Relaxed crystal structures

YSnF7 (P21), relaxed in r2SCAN:
{"group": "P2_1", "cell": {"a": 5.963, "b": 5.691, "c": 8.136, "beta": 102.84}, "sites": [["Y", "2a", 0.156, 0, 0.1886], ["Sn", "2a", 0.3127, -0.0082, 0.7258], ["F", "2a", 0.0586, 0.2184, 0.7056], ["F", "2a", 0.0379, 0.2958, 0.0185], ["F", "2a", 0.1042, 0.7178, 0.7069], ["F", "2a", 0.2683, 0.998, 0.4798], ["F", "2a", 0.3687, 0.9904, 0.973], ["F", "2a", 0.4512, 0.7409, 0.2582], ["F", "2a", 0.4359, 0.2647, 0.2667]]}

AlHfF7 (P21), relaxed in r2SCAN:
{"group": "P2_1", "cell": {"a": 5.441, "b": 5.219, "c": 7.482, "beta": 101.02}, "sites": [["Hf", "2a", 0.1695, 0, 0.1951], ["Al", "2a", 0.3055, -0.0095, 0.7255], ["F", "2a", 0.0375, 0.1972, 0.712], ["F", "2a", 0.0685, 0.3389, 0.0216], ["F", "2a", 0.1113, 0.7039, 0.7195], ["F", "2a", 0.2589, 0.9961, 0.4835], ["F", "2a", 0.3611, 0.987, 0.9711], ["F", "2a", 0.4638, 0.7458, 0.2611], ["F", "2a", 0.437, 0.2718, 0.2716]]}

YHfF7 (Cmcm), relaxed in r2SCAN:
{"group": "Cmcm", "cell": {"a": 5.357, "b": 15.29, "c": 6.442}, "sites": [["Hf", "4c", 0, 0.1109, 0.25], ["Y", "4c", 0, 0.3881, 0.25], ["F", "16h", 0.243, 0.1361, 0.4868], ["F", "8g", 0.2365, 0.0033, 0.25], ["F", "4c", 0, 0.2448, 0.25]]}

YHfF7 (Ama2), relaxed in r2SCAN:
{"group": "Ama2", "cell": {"a": 6.432, "b": 15.17, "c": 5.246}, "sites": [["Y", "4b", 0.25, 0.1101, 0], ["Hf", "4b", 0.25, 0.3894, 0.0009], ["F", "4b", 0.25, 0.0096, 0.6804], ["F", "4b", 0.25, 0.2551, 0.9809], ["F", "4b", 0.25, 0.4802, 0.7024], ["F", "8c", 0.0237, 0.1322, 0.3153], ["F", "8c", 0.0446, 0.3674, 0.2957]]}

AcHfF7 (P21/m), relaxed in r2SCAN:
{"group": "P2_1/m", "cell": {"a": 4.9, "b": 7.386, "c": 6.833, "beta": 93.84}, "sites": [["Hf", "2e", 0.532, 0.25, 0.7127], ["Ac", "2e", 0.9586, 0.25, 0.1864], ["F", "2e", 0.4145, 0.25, 0.0035], ["F", "4f", 0.8141, 0.0732, 0.8646], ["F", "4f", 0.3118, 0.0227, 0.7113], ["F", "2e", 0.8518, 0.25, 0.5441], ["F", "2e", 0.358, 0.25, 0.4293]]}
